Relaxed structures: amorphous Si0.8Sc0.2O1.38N0.35 on 4H-SiC

The learned potential PET-MAD made the insulator by melting and quenching. DFT then relaxed each cell, the stacks only partly.

A periodic stack with two interfaces, and hydrogen caps where the channel is cut (C120H24N16O64Sc8Si152), relaxed in r2SCAN:
384
Lattice="9.2284 5.328 0 -9.2284 5.328 0 0 0 46.0301" pbc="T T T"
Si -6.212 5.29 0.022
Si 9.195 5.346 0.047
Si 4.598 7.985 0.016
Si -0.02 5.335 0.084
Si 6.136 5.368 0.054
Si -1.566 7.98 0.117
Si 1.502 7.981 0.126
C -6.166 7.095 0.511
C -3.073 1.809 0.634
C -0.01 1.798 0.551
C -4.656 4.444 0.613
C 1.524 4.44 0.613
C 4.611 4.435 0.642
C 7.673 4.445 0.643
C -1.566 4.453 0.587
C 3.047 7.081 0.597
C -3.083 7.086 0.674
C -0.012 7.103 0.705
C 1.507 9.759 0.67
Si -3.068 1.786 2.5
Si -0.004 1.788 2.464
Si 3.073 1.774 2.465
Si -7.691 4.441 2.547
Si -4.619 4.445 2.506
Si -1.546 4.436 2.487
Si 1.537 4.433 2.498
Si 4.613 4.437 2.511
Si 7.684 4.444 2.528
Si -3.079 7.097 2.529
Si 3.072 7.093 2.51
Si -0.001 7.099 2.564
C -1.538 0.888 3.142
C 1.538 0.888 3.142
C -6.152 3.552 3.142
C -3.076 3.552 3.142
C 0 3.552 3.142
C 3.076 3.552 3.142
C 6.152 3.552 3.142
C -4.614 6.216 3.142
C -1.538 6.216 3.142
C 1.538 6.216 3.142
C 4.614 6.216 3.142
C 0 8.88 3.142
Si -1.538 0.888 5.036
Si 1.538 0.888 5.036
Si -6.152 3.552 5.036
Si -3.076 3.552 5.036
Si 0 3.552 5.036
Si 3.076 3.552 5.036
Si 6.152 3.552 5.036
Si -4.614 6.216 5.036
Si -1.538 6.216 5.036
Si 1.538 6.216 5.036
Si 4.614 6.216 5.036
Si 0 8.88 5.036
C -3.076 1.776 5.666
C 0 1.776 5.666
C 3.076 1.776 5.666
C -7.69 4.44 5.666
C -4.614 4.44 5.666
C -1.538 4.44 5.666
C 1.538 4.44 5.666
C 4.614 4.44 5.666
C 7.69 4.44 5.666
C -3.076 7.104 5.666
C 0 7.104 5.666
C 3.076 7.104 5.666
Si -3.076 1.776 7.554
Si 0 1.776 7.554
Si 3.076 1.776 7.554
Si -7.69 4.44 7.554
Si -4.614 4.44 7.554
Si -1.538 4.44 7.554
Si 1.538 4.44 7.554
Si 4.614 4.44 7.554
Si 7.69 4.44 7.554
Si -3.076 7.104 7.554
Si 0 7.104 7.554
Si 3.076 7.104 7.554
C 0 0 8.178
C -4.614 2.664 8.178
C -1.538 2.664 8.178
C 1.538 2.664 8.178
C 4.614 2.664 8.178
C -6.152 5.328 8.178
C -3.076 5.328 8.178
C 0 5.328 8.178
C 3.076 5.328 8.178
C 6.152 5.328 8.178
C -1.538 7.992 8.178
C 1.538 7.992 8.178
Si 0 0 10.071
Si -4.614 2.664 10.071
Si -1.538 2.664 10.071
Si 1.538 2.664 10.071
Si 4.614 2.664 10.071
Si -6.152 5.328 10.071
Si -3.076 5.328 10.071
Si 0 5.328 10.071
Si 3.076 5.328 10.071
Si 6.152 5.328 10.071
Si -1.538 7.992 10.071
Si 1.538 7.992 10.071
C -3.076 1.776 10.702
C 0 1.776 10.702
C 3.076 1.776 10.702
C -7.69 4.44 10.702
C -4.614 4.44 10.702
C -1.538 4.44 10.702
C 1.538 4.44 10.702
C 4.614 4.44 10.702
C 7.69 4.44 10.702
C -3.076 7.104 10.702
C 0 7.104 10.702
C 3.076 7.104 10.702
H -3.076 1.776 11.772
H 0 1.776 11.772
H 3.076 1.776 11.772
H -7.69 4.44 11.772
H -4.614 4.44 11.772
H -1.538 4.44 11.772
H 1.538 4.44 11.772
H 4.614 4.44 11.772
H 7.69 4.44 11.772
H -3.076 7.104 11.772
H 0 7.104 11.772
H 3.076 7.104 11.772
H -3.076 1.776 15.632
H 0 1.776 15.632
H 3.076 1.776 15.632
H -7.69 4.44 15.632
H -4.614 4.44 15.632
H -1.538 4.44 15.632
H 1.538 4.44 15.632
H 4.614 4.44 15.632
H 7.69 4.44 15.632
H -3.076 7.104 15.632
H 0 7.104 15.632
H 3.076 7.104 15.632
C -3.076 1.776 16.702
C 0 1.776 16.702
C 3.076 1.776 16.702
C -7.69 4.44 16.702
C -4.614 4.44 16.702
C -1.538 4.44 16.702
C 1.538 4.44 16.702
C 4.614 4.44 16.702
C 7.69 4.44 16.702
C -3.076 7.104 16.702
C 0 7.104 16.702
C 3.076 7.104 16.702
Si 0 0 17.333
Si -4.614 2.664 17.333
Si -1.538 2.664 17.333
Si 1.538 2.664 17.333
Si 4.614 2.664 17.333
Si -6.152 5.328 17.333
Si -3.076 5.328 17.333
Si 0 5.328 17.333
Si 3.076 5.328 17.333
Si 6.152 5.328 17.333
Si -1.538 7.992 17.333
Si 1.538 7.992 17.333
C 0 0 19.227
C -4.614 2.664 19.227
C -1.538 2.664 19.227
C 1.538 2.664 19.227
C 4.614 2.664 19.227
C -6.152 5.328 19.227
C -3.076 5.328 19.227
C 0 5.328 19.227
C 3.076 5.328 19.227
C 6.152 5.328 19.227
C -1.538 7.992 19.227
C 1.538 7.992 19.227
Si -3.076 1.776 19.85
Si 0 1.776 19.85
Si 3.076 1.776 19.85
Si -7.69 4.44 19.85
Si -4.614 4.44 19.85
Si -1.538 4.44 19.85
Si 1.538 4.44 19.85
Si 4.614 4.44 19.85
Si 7.69 4.44 19.85
Si -3.076 7.104 19.85
Si 0 7.104 19.85
Si 3.076 7.104 19.85
C -3.076 1.776 21.738
C 0 1.776 21.738
C 3.076 1.776 21.738
C -7.69 4.44 21.738
C -4.614 4.44 21.738
C -1.538 4.44 21.738
C 1.538 4.44 21.738
C 4.614 4.44 21.738
C 7.69 4.44 21.738
C -3.076 7.104 21.738
C 0 7.104 21.738
C 3.076 7.104 21.738
Si -1.538 0.888 22.369
Si 1.538 0.888 22.369
Si -6.152 3.552 22.369
Si -3.076 3.552 22.369
Si 0 3.552 22.369
Si 3.076 3.552 22.369
Si 6.152 3.552 22.369
Si -4.614 6.216 22.369
Si -1.538 6.216 22.369
Si 1.538 6.216 22.369
Si 4.614 6.216 22.369
Si 0 8.88 22.369
C -1.538 0.888 24.262
C 1.538 0.888 24.262
C -6.152 3.552 24.262
C -3.076 3.552 24.262
C 0 3.552 24.262
C 3.076 3.552 24.262
C 6.152 3.552 24.262
C -4.614 6.216 24.262
C -1.538 6.216 24.262
C 1.538 6.216 24.262
C 4.614 6.216 24.262
C 0 8.88 24.262
Si 0.008 1.773 24.879
Si 3.069 1.781 24.893
Si -7.695 4.447 24.894
Si -4.605 4.433 24.879
Si -1.527 4.436 24.871
Si 1.54 4.445 24.864
Si 4.618 4.427 24.916
Si -3.082 7.104 24.922
Si 0.001 7.108 24.854
Si 3.091 7.104 24.911
Si 6.148 7.096 24.886
Si -1.536 9.766 24.9
C -4.583 4.434 26.747
C -1.487 4.429 26.743
C 1.558 4.47 26.73
C 0.013 7.126 26.698
C 6.153 7.076 26.744
C 0.03 1.771 26.761
C 3.044 1.782 26.795
C -7.683 4.462 26.807
C -1.532 9.755 26.785
C 4.62 4.393 26.859
C -3.085 7.094 26.893
C 3.124 7.114 26.863
Si -1.516 2.627 27.328
Si -6.115 5.319 27.35
Si 0.027 5.378 27.341
Si -0.016 0.013 27.431
Si 1.509 2.719 27.393
Si -3.021 5.277 27.381
Si 3.1 5.316 27.396
Si -1.501 7.987 27.406
Si 1.553 8.012 27.354
Si -4.536 2.688 27.466
Si 6.158 5.302 27.466
Si -4.678 7.932 27.509
N -1.618 2.49 29.034
O 1.419 3.065 29.034
O -2.832 5.003 28.988
O -5.931 5.338 28.959
O -1.253 7.84 29.035
O 1.41 8.028 28.975
O -0.253 0.172 29.062
O -4.269 2.867 29.11
O 3.022 5.12 29.084
N 0.269 5.593 29.073
O 4.249 2.461 29.214
N 6.23 5.303 29.183
Si 1.52 4.594 29.63
Si 0.147 7.248 29.646
Si -2.837 3.521 29.674
Si 7.606 6.192 29.686
Si -5.502 6.377 30.102
Sc 4.862 4.421 30.528
O -4.213 5.925 30.948
O -6.791 6.341 31.067
O -2.385 3.582 31.235
O 1.615 4.826 31.219
O 0.345 7.561 31.204
O -1.699 1.08 31.304
O -3.518 8.356 31.514
Si -1.383 2.528 32.03
Si -3.321 6.824 31.983
N 0.33 2.638 32.146
O -1.738 6.443 32.06
O 4.224 5.319 32.207
Si 1.572 1.356 32.419
Si 1.429 3.854 32.491
O -8.72 5.429 32.544
Si -0.559 7.435 32.536
O 2.706 2.856 32.613
O -1.124 8.837 33.115
O -3.876 6.573 33.454
O -1.878 2.691 33.552
O 0.38 6.912 33.733
Si 4.249 5.558 33.763
Si -0.308 10.075 33.758
O 1.345 4.573 33.921
O -6.909 6.303 34.012
Sc 4.003 2.328 34.14
O 5.381 6.604 34.241
O 2.988 6.48 34.396
O 7.871 5.69 34.582
Si 1.409 6.045 34.57
Si -2.32 1.663 34.698
O -5.712 4.012 34.712
O 4.417 4.281 34.768
O 0.829 9.592 34.812
Si -6.953 4.968 35.029
Sc 4.261 7.888 35.717
N -0.766 4.36 36.072
O -4.815 7.256 36.054
N -2.758 2.319 36.199
O 1.186 6.134 36.169
N -6.837 5.418 36.704
Si -1.774 3.428 36.921
Sc 4.718 3.915 36.896
Si 0.088 5.35 37.061
Si -5.866 6.732 37.169
O 2.677 2.907 37.379
N 3.32 8.097 37.481
Si -7 4.051 37.831
O 0.711 8.762 37.778
O -2.981 8.792 37.954
N 3.453 5.261 38.085
O 0.817 4.287 38.444
N -0.633 6.198 38.375
O -1.703 3.635 38.517
O -5.034 6.51 38.515
Si 2.451 4.009 38.6
Si 3.237 6.873 38.724
Si 0.221 7.64 38.9
O -6.663 4.698 39.309
Si -0.702 4.694 39.357
O 1.705 7.055 39.388
Si -2.488 9.029 39.494
O 6.637 5.327 39.649
O -4.035 4.488 39.663
Si -5.308 5.51 39.775
N 4.462 7.157 39.888
N -0.862 8.525 39.899
O 2.821 3.265 39.962
O -3.709 8.45 40.482
Si -4.041 3.208 40.63
Si 5.735 6.227 40.602
O -0.789 4.411 40.872
O -2.688 2.318 41.044
Si 3.992 2.702 40.963
N -5.32 6.365 41.221
Si -0.463 8.646 41.607
O 5.309 5.678 42.036
O -4.5 3.699 42.092
O 0.96 9.534 42.137
N -0.227 7.103 42.151
O -1.69 9.486 42.19
O 1.517 4.643 42.258
O 3.799 3.487 42.372
Sc -0.192 3.912 42.903
Sc 5.84 4.009 43.123
Sc -4.751 5.383 43.081
Sc -3.239 1.986 43.328
Si 2.508 4.017 43.333
Si -0.202 7.085 43.744
Si 1.267 9.699 43.696
N -1.573 2.818 44.149
N 1.521 2.915 44.164
O -6.495 4.999 44.268
O 3.155 5.139 44.368
O -3.307 5.398 44.368
O -0.035 5.593 44.438
O -4.332 7.995 44.406
O 1.197 8.101 44.412
O 0.119 10.531 44.442
O 6.166 5.463 44.459
O -1.431 7.866 44.508
O 4.544 7.981 44.45
Si -1.548 2.699 45.844
Si 1.514 2.692 45.85
Si -3.117 5.34 45.983
Si 3.08 5.285 46.006
Si -4.567 7.986 45.996

A periodic stack with two interfaces, and hydrogen caps where the channel is cut (C120H24N16O64Sc8Si152), relaxed in r2SCAN:
384
Lattice="9.2284 5.328 0 -9.2284 5.328 0 0 0 45.7176" pbc="T T T"
Si 1.582 2.627 0.027
Si 3.12 5.329 0.036
Si 4.622 7.963 0.05
Si 0.072 10.582 -0.004
Si 1.599 7.963 0.061
Si 0.009 5.32 0.303
C 0.029 1.748 0.587
C -3.017 1.786 0.553
C -4.641 4.419 0.623
C -1.553 4.445 0.575
C 1.559 4.429 0.625
C 4.665 4.446 0.576
C -6.116 7.093 0.64
C -3.068 7.092 0.588
C 0.004 7.109 0.594
C 3.103 7.074 0.726
C 1.578 9.729 0.676
C -1.499 9.752 0.661
Si -3.06 1.772 2.48
Si 0.001 1.762 2.488
Si -7.677 4.435 2.529
Si -4.629 4.439 2.506
Si -1.548 4.438 2.526
Si 4.631 4.444 2.489
Si -6.143 7.094 2.508
Si -3.08 7.104 2.489
Si -0.003 7.111 2.542
Si -1.535 9.767 2.517
Si 1.545 4.436 2.551
Si 3.086 7.102 2.556
C -1.538 0.888 3.142
C 1.538 0.888 3.142
C -6.152 3.552 3.142
C -3.076 3.552 3.142
C 0 3.552 3.142
C 3.076 3.552 3.142
C 6.152 3.552 3.142
C -4.614 6.216 3.142
C -1.538 6.216 3.142
C 1.538 6.216 3.142
C 4.614 6.216 3.142
C 0 8.88 3.142
Si -1.538 0.888 5.036
Si 1.538 0.888 5.036
Si -6.152 3.552 5.036
Si -3.076 3.552 5.036
Si 0 3.552 5.036
Si 3.076 3.552 5.036
Si 6.152 3.552 5.036
Si -4.614 6.216 5.036
Si -1.538 6.216 5.036
Si 1.538 6.216 5.036
Si 4.614 6.216 5.036
Si 0 8.88 5.036
C -3.076 1.776 5.666
C 0 1.776 5.666
C 3.076 1.776 5.666
C -7.69 4.44 5.666
C -4.614 4.44 5.666
C -1.538 4.44 5.666
C 1.538 4.44 5.666
C 4.614 4.44 5.666
C 7.69 4.44 5.666
C -3.076 7.104 5.666
C 0 7.104 5.666
C 3.076 7.104 5.666
Si -3.076 1.776 7.554
Si 0 1.776 7.554
Si 3.076 1.776 7.554
Si -7.69 4.44 7.554
Si -4.614 4.44 7.554
Si -1.538 4.44 7.554
Si 1.538 4.44 7.554
Si 4.614 4.44 7.554
Si 7.69 4.44 7.554
Si -3.076 7.104 7.554
Si 0 7.104 7.554
Si 3.076 7.104 7.554
C 0 0 8.178
C -4.614 2.664 8.178
C -1.538 2.664 8.178
C 1.538 2.664 8.178
C 4.614 2.664 8.178
C -6.152 5.328 8.178
C -3.076 5.328 8.178
C 0 5.328 8.178
C 3.076 5.328 8.178
C 6.152 5.328 8.178
C -1.538 7.992 8.178
C 1.538 7.992 8.178
Si 0 0 10.071
Si -4.614 2.664 10.071
Si -1.538 2.664 10.071
Si 1.538 2.664 10.071
Si 4.614 2.664 10.071
Si -6.152 5.328 10.071
Si -3.076 5.328 10.071
Si 0 5.328 10.071
Si 3.076 5.328 10.071
Si 6.152 5.328 10.071
Si -1.538 7.992 10.071
Si 1.538 7.992 10.071
C -3.076 1.776 10.702
C 0 1.776 10.702
C 3.076 1.776 10.702
C -7.69 4.44 10.702
C -4.614 4.44 10.702
C -1.538 4.44 10.702
C 1.538 4.44 10.702
C 4.614 4.44 10.702
C 7.69 4.44 10.702
C -3.076 7.104 10.702
C 0 7.104 10.702
C 3.076 7.104 10.702
H -3.076 1.776 11.772
H 0 1.776 11.772
H 3.076 1.776 11.772
H -7.69 4.44 11.772
H -4.614 4.44 11.772
H -1.538 4.44 11.772
H 1.538 4.44 11.772
H 4.614 4.44 11.772
H 7.69 4.44 11.772
H -3.076 7.104 11.772
H 0 7.104 11.772
H 3.076 7.104 11.772
H -3.076 1.776 15.632
H 0 1.776 15.632
H 3.076 1.776 15.632
H -7.69 4.44 15.632
H -4.614 4.44 15.632
H -1.538 4.44 15.632
H 1.538 4.44 15.632
H 4.614 4.44 15.632
H 7.69 4.44 15.632
H -3.076 7.104 15.632
H 0 7.104 15.632
H 3.076 7.104 15.632
C -3.076 1.776 16.702
C 0 1.776 16.702
C 3.076 1.776 16.702
C -7.69 4.44 16.702
C -4.614 4.44 16.702
C -1.538 4.44 16.702
C 1.538 4.44 16.702
C 4.614 4.44 16.702
C 7.69 4.44 16.702
C -3.076 7.104 16.702
C 0 7.104 16.702
C 3.076 7.104 16.702
Si 0 0 17.333
Si -4.614 2.664 17.333
Si -1.538 2.664 17.333
Si 1.538 2.664 17.333
Si 4.614 2.664 17.333
Si -6.152 5.328 17.333
Si -3.076 5.328 17.333
Si 0 5.328 17.333
Si 3.076 5.328 17.333
Si 6.152 5.328 17.333
Si -1.538 7.992 17.333
Si 1.538 7.992 17.333
C 0 0 19.227
C -4.614 2.664 19.227
C -1.538 2.664 19.227
C 1.538 2.664 19.227
C 4.614 2.664 19.227
C -6.152 5.328 19.227
C -3.076 5.328 19.227
C 0 5.328 19.227
C 3.076 5.328 19.227
C 6.152 5.328 19.227
C -1.538 7.992 19.227
C 1.538 7.992 19.227
Si -3.076 1.776 19.85
Si 0 1.776 19.85
Si 3.076 1.776 19.85
Si -7.69 4.44 19.85
Si -4.614 4.44 19.85
Si -1.538 4.44 19.85
Si 1.538 4.44 19.85
Si 4.614 4.44 19.85
Si 7.69 4.44 19.85
Si -3.076 7.104 19.85
Si 0 7.104 19.85
Si 3.076 7.104 19.85
C -3.076 1.776 21.738
C 0 1.776 21.738
C 3.076 1.776 21.738
C -7.69 4.44 21.738
C -4.614 4.44 21.738
C -1.538 4.44 21.738
C 1.538 4.44 21.738
C 4.614 4.44 21.738
C 7.69 4.44 21.738
C -3.076 7.104 21.738
C 0 7.104 21.738
C 3.076 7.104 21.738
Si -1.538 0.888 22.369
Si 1.538 0.888 22.369
Si -6.152 3.552 22.369
Si -3.076 3.552 22.369
Si 0 3.552 22.369
Si 3.076 3.552 22.369
Si 6.152 3.552 22.369
Si -4.614 6.216 22.369
Si -1.538 6.216 22.369
Si 1.538 6.216 22.369
Si 4.614 6.216 22.369
Si 0 8.88 22.369
C -1.538 0.888 24.262
C 1.538 0.888 24.262
C -6.152 3.552 24.262
C -3.076 3.552 24.262
C 0 3.552 24.262
C 3.076 3.552 24.262
C 6.152 3.552 24.262
C -4.614 6.216 24.262
C -1.538 6.216 24.262
C 1.538 6.216 24.262
C 4.614 6.216 24.262
C 0 8.88 24.262
Si 0.002 1.759 24.891
Si 3.073 1.779 24.898
Si -1.53 4.449 24.877
Si 1.522 4.445 24.892
Si 4.613 4.428 24.883
Si 7.666 4.442 24.897
Si -4.64 4.466 24.905
Si -3.083 7.106 24.899
Si 0.017 7.108 24.929
Si 3.083 7.104 24.88
Si 6.153 7.094 24.865
Si 1.533 9.76 24.904
C 4.577 4.4 26.743
C -1.532 4.461 26.745
C 6.155 7.099 26.718
C -0.004 1.729 26.788
C 3.034 1.814 26.777
C 7.59 4.449 26.784
C -4.706 4.522 26.803
C 1.486 4.465 26.794
C -3.096 7.109 26.793
C 3.119 7.095 26.751
C 1.486 9.749 26.79
C 0.044 7.135 26.877
Si -4.572 2.717 27.303
Si -1.528 2.653 27.281
Si 3.066 5.306 27.335
Si 1.496 2.693 27.387
Si -3.108 5.334 27.369
Si 6.023 5.344 27.443
Si -1.563 8.016 27.399
Si -0.088 10.579 27.411
Si 4.572 2.645 27.452
Si -6.346 5.43 27.499
Si -0.009 5.354 27.467
Si 1.676 8.015 27.491
O -1.58 2.758 28.901
O 3.062 5.202 28.938
O 1.397 2.773 29.011
N -4.307 2.913 28.965
O -6.94 5.705 29.049
O -0.297 10.312 29.014
N -2.858 5.232 29.096
O 5.661 5.37 29.058
O -4.721 7.85 29.082
N -1.568 7.926 29.126
O 2.204 8.109 29.081
O -0.157 5.537 29.265
Si -2.841 3.521 29.603
Si -1.705 6.335 29.698
Si 4.292 5.297 30.04
Si 3.602 8.127 30.015
Si 1.583 1.539 30.065
Si -0.899 9.239 30.108
Si 4.214 2.597 30.723
O 3.902 6.7 30.767
O 0.154 1.474 30.919
O 2.808 1.819 31.083
O 0.29 8.713 31.096
N -2.572 3.15 31.224
N 4.069 4.167 31.239
O 7.274 4.445 31.165
Si 0.137 5.396 31.172
N -5.496 3.918 31.272
N -1.391 6.138 31.34
O -3.772 7.153 31.431
O 0.064 3.854 31.575
Si -0.925 2.535 31.704
O 1.417 6.127 31.731
Si -4.006 3.688 32.144
Sc 1.86 8.723 32.265
Si -2.746 6.363 32.382
O -3.481 5.042 32.916
Sc 2.798 5.006 32.873
Sc -1.159 9.2 32.902
O -1.191 2.013 33.194
O -4.385 2.591 33.218
O -2.156 7.281 33.604
N 0.814 9.727 33.704
O 7.031 4.997 33.953
O 1.438 4.599 34.213
O 3.931 5.8 34.224
O 2.273 7.73 34.173
Si 3.905 7.373 34.402
Si -1.685 1.077 34.487
Si 1.083 8.642 34.987
O 2.356 2.369 35.103
O -1.289 5.327 35.182
Si -1.669 6.916 35.202
O -0.259 7.752 35.25
O -2.931 1.694 35.305
O -0.48 0.996 35.513
Sc -7.845 6.045 35.466
O -4.983 3.077 35.614
Si 1.704 3.776 35.556
O -2.811 7.264 36.216
O 1.62 9.393 36.317
Si -3.642 2.607 36.402
N 0.266 3.494 36.578
Si -1.135 4.461 36.551
O 2.692 4.594 36.626
O -2.549 3.689 36.866
O 1.514 1.287 37.501
O 4.887 7.094 37.579
O -0.992 5.513 37.765
Sc -3.965 6.993 37.868
Si 0.679 2.566 37.984
O -5.255 5.547 37.957
Si 3.149 4.309 38.142
O 4.383 3.374 38.346
Sc -6.934 4.77 38.299
O 1.737 3.661 38.887
O 3.273 5.681 39.122
Si 4.297 7.089 39.082
N -0.445 2.127 39.204
Si -1.579 5.595 39.28
O -2.708 6.688 39.378
O -2.234 4.112 39.632
N 3.274 8.366 39.585
O -8.38 5.21 39.778
Si -2.012 2.538 39.879
N 5.772 6.92 39.961
O -0.213 5.849 40.151
Si 0.144 1.086 40.545
Sc 1.405 5.045 40.48
Si 3.273 8.641 41.215
N -1.381 1.982 41.448
Sc 6.272 5.692 41.516
O 7.967 4.599 41.818
O 5.383 4.023 41.875
O -4.66 4.071 41.906
O 3.196 7.065 41.948
N 1.179 1.214 42
O 3.098 3.057 41.951
O -4.029 6.62 41.996
O 1.993 9.306 41.996
N 0.544 3.935 42.094
O -2.094 4.598 42.188
Si 4.633 2.755 42.42
Si -1.044 3.373 42.416
Si 1.632 2.743 42.548
Si -3.592 5.139 42.472
Si -7.689 5.186 42.96
Si -1.304 9.674 43.372
Si 3.102 7.026 43.541
O -1.29 2.878 44.012
O 6.636 5.279 44.038
N 0.164 10.265 44.034
O 4.622 2.715 44.069
O -3.466 5.258 44.113
O -6.445 5.391 44.068
O 3.091 5.495 44.117
O -1.549 8.179 44.058
O 1.724 2.698 44.171
O 1.765 7.739 44.166
O 4.431 7.767 44.152
Si -1.462 2.672 45.603
Si -6.183 5.326 45.683
Si -3.153 5.322 45.677
Si 6.253 5.324 45.658
Si -4.602 7.991 45.663
Si -1.553 8.005 45.689
